Relaxed crystal structures

TlAlGeO4 (P31c), relaxed in HSE06:
{"group": "P31c", "cell": {"a": 5.356, "c": 9.101}, "sites": [["Tl", "2a", 0, 0, 0], ["Al", "2b", "1/3", "2/3", 0.1793], ["Ge", "2b", "1/3", "2/3", 0.7969], ["O", "2b", "1/3", "2/3", 0.9878], ["O", "6c", 0.0015, 0.3874, 0.7377]]}

LiAlSiO4 (R3), relaxed in HSE06:
{"group": "R3", "cell": {"a": 13.493, "c": 8.996}, "sites": [["Li", "9b", 0.0161, 0.2064, 0.75], ["Li", "9b", 0.2102, 0.1901, 0.2476], ["Al", "9b", 0.0181, 0.2145, 0.0819], ["Al", "9b", 0.2079, 0.1973, 0.5819], ["Si", "9b", 0.0101, 0.2082, 0.4163], ["Si", "9b", 0.2128, 0.1963, 0.916], ["O", "9b", 0.0665, 0.2002, 0.2591], ["O", "9b", 0.2002, 0.134, 0.7559], ["O", "9b", 0.346, 0.3421, 0.2499], ["O", "9b", 0.6631, 0.6546, 0.7488], ["O", "9b", 0.2152, 0.1178, 0.4334], ["O", "9b", 0.2147, 0.119, 0.0537], ["O", "9b", 0.7908, 0.8763, 0.5569], ["O", "9b", 0.7843, 0.8881, 0.9352]]}

Al(SO4)F (C2/c), relaxed in HSE06:
{"group": "C2/c", "cell": {"a": 6.617, "b": 7.624, "c": 6.847, "beta": 116.56}, "sites": [["Al", "4b", 0, 0.5, 0], ["S", "4e", 0, 0.162, 0.25], ["F", "4e", 0, 0.5748, 0.25], ["O", "8f", 0.1876, 0.0494, 0.3901], ["O", "8f", 0.0718, 0.2721, 0.1161]]}

Al(SO4)F (Pna21), relaxed in HSE06:
{"group": "Pna2_1", "cell": {"a": 10.673, "b": 6.21, "c": 4.94}, "sites": [["Al", "4a", 0.062, 0.1749, 0.25], ["S", "4a", 0.1577, 0.4737, 0.7669], ["F", "4a", 0.0087, 0.0284, 0.9571], ["O", "4a", 0.1132, 0.3194, 0.5661], ["O", "4a", 0.1357, 0.3893, 0.04], ["O", "4a", 0.0936, 0.6803, 0.7385], ["O", "4a", 0.2918, 0.5057, 0.7309]]}

BeAlBO4 (R3), relaxed in HSE06:
{"group": "R3", "cell": {"a": 12.323, "c": 8.181}, "sites": [["Be", "9b", 0.0091, 0.2043, 0.75], ["Be", "9b", 0.2166, 0.1935, 0.2475], ["Al", "9b", 0.0197, 0.2133, 0.0852], ["Al", "9b", 0.2098, 0.1942, 0.581], ["B", "9b", 0.0179, 0.2136, 0.4185], ["B", "9b", 0.2065, 0.196, 0.9156], ["O", "9b", 0.0914, 0.2128, 0.2735], ["O", "9b", 0.2065, 0.126, 0.7704], ["O", "9b", 0.3444, 0.33, 0.25], ["O", "9b", 0.677, 0.6627, 0.7516], ["O", "9b", 0.2185, 0.113, 0.4065], ["O", "9b", 0.202, 0.128, 0.07], ["O", "9b", 0.7999, 0.8703, 0.5725], ["O", "9b", 0.788, 0.8844, 0.906]]}

LiAlSiO4 (Pna21), relaxed in HSE06:
{"group": "Pna2_1", "cell": {"a": 9.996, "b": 6.608, "c": 4.939}, "sites": [["Li", "4a", 0.1493, 0.5146, 0.25], ["Si", "4a", 0.4063, 0.2773, 0.2544], ["Al", "4a", 0.1717, 0.014, 0.2535], ["O", "4a", 0.0659, 0.2249, 0.1961], ["O", "4a", 0.3366, 0.069, 0.1486], ["O", "4a", 0.1694, -0.0375, 0.6017], ["O", "4a", 0.1229, 0.7954, 0.0778]]}

Al(SO4)F (Pnna), relaxed in HSE06:
{"group": "Pnna", "cell": {"a": 12.221, "b": 10.079, "c": 6.072}, "sites": [["Al", "4a", 0, 0, 0], ["Al", "4d", 0.1306, 0.25, 0.25], ["S", "4c", 0.25, 0, 0.092], ["S", "4d", 0.5626, 0.25, 0.25], ["O", "8e", 0.008, 0.6347, 0.2899], ["O", "8e", 0.1328, 0.2246, 0.5591], ["O", "8e", 0.1535, 0.5162, 0.5494], ["O", "8e", 0.2371, 0.1173, 0.2329], ["F", "8e", 0.0253, 0.1238, 0.2118]]}

Al(SO4)F (Pnma), relaxed in HSE06:
{"group": "Pnma", "cell": {"a": 6.952, "b": 6.096, "c": 7.159}, "sites": [["Al", "4c", 0.1298, 0.25, 0.2435], ["S", "4c", 0.8706, 0.25, 0.881], ["F", "4c", 0.3817, 0.25, 0.178], ["O", "4c", 0.7018, 0.25, 0.0036], ["O", "4c", 0.0487, 0.25, 0.9921], ["O", "8d", 0.1326, 0.5585, 0.2413]]}

Al(SO4)F (P212121), relaxed in HSE06:
{"group": "P2_12_12_1", "cell": {"a": 10.624, "b": 6.218, "c": 4.932}, "sites": [["Al", "4a", 0.3123, 0.1744, 0.01], ["S", "4a", 0.4076, 0.4729, 0.5215], ["F", "4a", 0.2641, 0.0271, 0.7153], ["O", "4a", 0.3576, 0.3202, 0.3254], ["O", "4a", 0.3911, 0.3865, 0.7965], ["O", "4a", 0.3433, 0.6796, 0.4976], ["O", "4a", 0.5414, 0.5042, 0.4708]]}
